Relaxed structures from a DFT study of an O vacancy in a stack of monoclinic HfO2(010) between Pt(111) electrodes

They can include metastable forms and reference structures, such as a clean host or a free molecule. Learned potentials proposed many of the starting structures, and made any amorphous part.

A periodic cell (Hf56O111Pt80), relaxed in r2SCAN:
247
Lattice="10.9768 0 0 3.1423 9.7328 0 -0.1696 0.1661 30.4492" pbc="T T T"
Pt 6.255 4.571 0.007
Pt 11.874 4.736 0.005
Pt 6.674 9.63 0.025
Pt 7.575 2.16 0.072
Pt 10.315 2.289 0.061
Pt 9.08 4.778 0.07
Pt 5.162 7.108 0.118
Pt 10.582 7.21 0.065
Pt 12.015 9.543 0.106
Pt 3.817 9.628 0.129
Pt 9.356 9.588 0.06
Pt 2.37 7.147 0.21
Pt 2.206 3.891 2.247
Pt 3.487 1.441 2.272
Pt 0.745 1.484 2.331
Pt 4.948 3.845 2.255
Pt 7.708 3.847 2.335
Pt 10.447 3.887 2.341
Pt 3.721 6.277 2.334
Pt 6.462 6.275 2.309
Pt 5.167 8.77 2.333
Pt 6.187 1.418 2.385
Pt 8.965 1.432 2.445
Pt 9.182 6.296 2.392
Pt 11.928 6.327 2.421
Pt 7.914 8.721 2.397
Pt 10.643 8.749 2.487
Pt 13.4 8.747 2.463
Pt 3.575 3.003 4.53
Pt 2.1 0.574 4.621
Pt 6.327 2.993 4.595
Pt 11.815 3.014 4.616
Pt 2.344 5.436 4.616
Pt 5.062 5.434 4.575
Pt 7.807 5.447 4.628
Pt 6.51 7.866 4.619
Pt 4.835 0.562 4.661
Pt 7.599 0.571 4.749
Pt 10.343 0.575 4.72
Pt 9.084 3.02 4.672
Pt 10.571 5.462 4.674
Pt 3.794 7.87 4.695
Pt 9.278 7.878 4.707
Pt 12.043 7.877 4.752
Pt 3.702 4.595 6.832
Pt 6.507 4.583 6.845
Pt 2.207 2.124 6.877
Pt 4.94 2.137 6.863
Pt 11.903 4.591 6.908
Pt 5.194 7.001 6.923
Pt 7.937 6.994 6.946
Pt 6.602 9.384 6.934
Pt 7.743 2.181 6.956
Pt 10.433 2.151 6.992
Pt 9.195 4.595 6.953
Pt 2.432 7.018 7.009
Pt 10.628 7.031 7.029
Pt 3.866 9.426 6.977
Pt 9.348 9.458 7.028
Pt 12.108 9.454 7.08
Pt 5.141 3.809 9.041
Pt 3.577 1.203 9.133
Pt 2.37 3.777 9.058
Pt 0.743 1.193 9.189
Pt 6.412 1.454 9.155
Pt 3.805 6.241 9.247
Pt 6.562 6.074 9.264
Pt 12.01 6.183 9.289
Pt 7.901 8.399 9.291
Pt 10.668 8.6 9.324
Pt 10.553 3.764 9.371
Pt 5.19 8.552 9.45
Pt 13.434 8.58 9.486
Pt 9.055 1.308 9.601
Pt 7.907 3.778 9.674
Pt 9.306 6.09 9.662
O 6.332 1.804 11.131
O 2.388 3.699 11.08
O 3.577 1.007 11.169
O 0.856 1.326 11.233
O 4.158 6.221 11.288
O 7.738 8.091 11.434
O 10.296 8.876 11.405
Hf 11.483 3.191 11.723
Hf 6.126 6.475 11.848
Hf 12.369 8.808 11.894
Hf 5.305 0.303 11.991
Hf 7.975 2.314 12.246
Hf 9.549 7.024 12.196
Hf 5.234 9.789 12.222
Hf 3.468 4.688 12.422
O 11.677 7.154 12.719
O 5.53 4.795 12.84
O 9.985 2.501 12.904
O 3.025 9.047 13.187
O 8.531 0.506 13.288
O 7.725 6.505 13.342
O 5.406 7.854 13.269
O 3.781 0.172 13.413
O 1.454 4.138 13.362
O 10.051 5.452 13.437
O 6.215 1.611 13.479
O 3.859 3.064 13.591
O 9.246 8.609 13.647
O 1.436 1.345 13.681
O 7.731 3.64 13.704
O 3.028 6.073 13.799
Hf 10.422 1.08 14.362
Hf 5.715 3.44 14.448
Hf 11.938 5.886 14.387
Hf 7.294 8.286 14.524
Hf 3.823 7.619 14.818
Hf 6.994 0.292 14.95
Hf 2.319 2.738 14.926
Hf 8.558 5.136 14.856
O 12.763 7.509 15.416
O 11.22 2.568 15.54
O 6.495 5.016 15.522
O 8.197 9.753 15.716
O 8.884 0.842 15.858
O 10.469 5.696 15.928
O 5.735 8.124 15.889
O 3.408 9.39 15.932
O 6.542 2.07 16.035
O 4.214 3.276 16.026
O 1.835 4.521 15.984
O 8.122 6.904 16.005
O 2.629 1.315 16.346
O 8.867 3.778 16.361
O 4.131 6.266 16.368
O 10.481 8.591 16.35
Hf 10.904 3.915 17.026
Hf 6.177 6.332 17.041
Hf 12.481 8.775 16.996
Hf 4.636 1.472 17.076
Hf 8.082 2.265 17.494
Hf 3.366 4.69 17.471
Hf 9.656 7.092 17.481
Hf 4.936 9.538 17.462
O 10.096 2.379 18.134
O 5.389 4.82 18.148
O 11.706 7.216 18.096
O 6.941 9.68 18.174
O 1.466 4.095 18.498
O 7.73 6.534 18.516
O 3.038 8.963 18.476
O 8.513 0.44 18.553
O 6.167 1.666 18.555
O 3.815 2.883 18.614
O 10.088 5.312 18.595
O 5.377 7.746 18.575
O 1.47 1.158 18.942
O 7.738 3.601 18.97
O 3.048 6.016 18.987
O 9.341 8.444 18.976
Hf 10.423 1.014 19.614
Hf 5.712 3.467 19.647
Hf 11.995 5.891 19.625
Hf 7.296 8.321 19.635
Hf 6.979 0.267 20.066
Hf 2.282 2.679 20.063
Hf 8.553 5.136 20.085
Hf 3.846 7.564 20.058
O 4.962 0.124 20.737
O 11.238 2.538 20.721
O 6.525 4.994 20.746
O 12.781 7.449 20.713
O 8.881 0.83 21.075
O 4.188 3.274 21.111
O 10.457 5.729 21.105
O 5.762 8.135 21.092
O 6.522 2.049 21.239
O 1.82 4.481 21.163
O 8.106 6.919 21.212
O 3.411 9.363 21.167
O 2.637 1.323 21.549
O 8.894 3.742 21.515
O 4.171 6.215 21.544
O 10.425 8.672 21.596
Hf 10.887 3.901 22.198
Hf 6.189 6.359 22.23
Hf 12.471 8.795 22.221
Hf 4.647 1.477 22.252
Hf 3.347 4.665 22.63
Hf 8.068 2.224 22.688
Hf 9.654 7.143 22.682
Hf 4.949 9.534 22.652
O 10.097 2.373 23.321
O 5.344 4.844 23.343
O 11.679 7.256 23.343
O 7.017 9.656 23.354
O 3.799 2.883 23.717
O 1.439 4.081 23.696
O 10.073 5.312 23.704
O 7.744 6.609 23.733
O 5.382 7.738 23.722
O 3.034 8.93 23.667
O 8.501 0.439 23.761
O 6.172 1.633 23.84
O 7.683 3.675 24.007
O 1.515 1.132 24.143
O 2.989 6.02 24.104
O 9.42 8.401 24.334
Hf 10.435 0.996 24.786
Hf 5.681 3.469 24.79
Hf 11.964 5.856 24.78
Hf 7.355 8.377 24.869
Hf 8.514 5.169 25.166
Hf 3.888 7.492 25.187
Hf 2.311 2.695 25.281
Hf 7.05 0.242 25.45
O 6.551 4.982 25.854
O 11.282 2.441 25.953
O 12.861 7.205 26.131
O 8.178 9.836 26.054
O 8.936 0.716 26.205
O 4.21 3.132 26.205
O 10.358 5.692 26.18
O 5.76 8.128 26.188
O 3.428 9.229 26.239
O 8.91 3.562 26.329
O 1.752 4.434 26.365
O 4.244 6.05 26.643
O 8.086 6.898 26.599
O 6.564 2.025 26.725
O 2.604 1.352 26.782
O 10.596 8.536 27.079
Hf 10.698 3.803 27.327
Hf 6.198 6.308 27.418
Hf 4.567 1.534 27.466
Hf 12.676 8.959 27.476
Hf 5.001 9.434 27.748
Hf 2.619 5.643 27.815
Hf 9.793 6.835 27.924
Hf 7.773 3.171 28.006
O 6.328 4.573 28.402
O 8.951 4.962 28.386
O 11.499 5.442 28.381
O 9.713 2.483 28.493
O 6.906 9.631 28.456
O 2.209 7.394 28.627
O 5.059 7.539 28.565
O 3.233 9.861 28.58
Pt 4.713 2.38 30.121
Pt 3.408 4.776 30.195
Pt 1.978 2.458 30.336
Pt 7.739 7.341 30.403
